Relaxed structures from a DFT study of the recoil ejection of F from the surface of Si(100)-(2×1), with one OH and one H on each dimer, and every OH on the same side of the row, then modified (OH replaced by F: 0.8 per nm²)

They can include metastable forms, forms that only their symmetry keeps from distorting, and reference structures, such as a clean host or a free molecule. Many lattices were held, and may come from another functional. Learned potentials proposed many of the starting structures, and made any amorphous part.

A slab (1 F, 23 H, 3 O and 56 Si atoms), relaxed in r2SCAN with the first 32 atoms held:
83
Lattice="10.8715 0 0 0 10.8715 0 0 0 25" pbc="T T F"
H 0.806 0.806 2.006
H 6.239 0.804 2
H 1.912 1.912 2.006
H 7.35 1.914 2
H 3.524 3.524 2.006
H 8.957 3.522 2
H 4.63 4.63 2.006
H 10.068 4.632 2
H 0.804 6.239 2
H 6.242 6.242 2.006
H 7.348 7.348 2.006
H 1.914 7.35 2
H 3.522 8.957 2
H 8.959 8.959 2.006
H 4.632 10.068 2
H 10.066 10.066 2.006
Si 0 0 2.928
Si 5.436 0 2.928
Si 2.718 2.718 2.928
Si 8.154 2.718 2.928
Si 0 5.436 2.928
Si 5.436 5.436 2.928
Si 2.718 8.154 2.928
Si 8.154 8.154 2.928
Si 4.077 1.359 4.287
Si 9.513 1.359 4.287
Si 1.359 4.077 4.287
Si 6.795 4.077 4.287
Si 4.077 6.795 4.287
Si 9.513 6.795 4.287
Si 1.359 9.513 4.287
Si 6.795 9.513 4.287
Si 8.13 0.022 5.642
Si 5.452 2.698 5.645
Si 10.85 2.741 5.643
Si 8.177 5.416 5.643
Si 2.695 5.457 5.645
Si 0.023 8.127 5.641
Si 5.414 8.176 5.643
Si 2.74 10.853 5.643
Si 1.363 1.365 6.924
Si 4.071 4.078 6.931
Si 6.797 6.797 6.921
Si 9.514 9.509 6.914
Si 6.79 1.358 7.076
Si 9.516 4.079 7.08
Si 1.358 6.79 7.083
Si 4.075 9.513 7.078
Si 5.45 5.428 8.242
Si 8.166 8.147 8.24
Si 0.017 10.854 8.227
Si 2.718 2.717 8.261
Si 8.156 2.714 8.468
Si 0.005 5.43 8.489
Si 2.72 8.151 8.476
Si 5.435 10.868 8.479
Si 9.596 1.279 9.689
Si 4.005 1.419 9.738
Si 6.736 4.141 9.73
Si 4.163 6.731 9.719
Si 9.447 6.861 9.732
Si 6.876 9.444 9.718
Si 1.293 9.578 9.73
Si 1.42 4 9.76
Si 4.951 3.204 10.944
Si 3.256 4.92 10.92
Si 7.656 5.934 10.943
Si 5.959 7.66 10.944
Si 10.368 8.657 10.941
Si 8.671 10.384 10.932
Si 2.21 0.497 10.951
Si 0.484 2.198 10.963
H 2.579 0.119 12.346
H 8.021 5.57 12.344
H 10.733 8.295 12.342
H 5.307 2.857 12.35
F 2.914 5.374 12.444
O 8.303 0.08 12.455
O 0.006 2.644 12.485
O 5.597 8.211 12.474
H 10.198 2.093 12.896
H 5.055 7.639 13.032
H 7.708 10.41 12.989
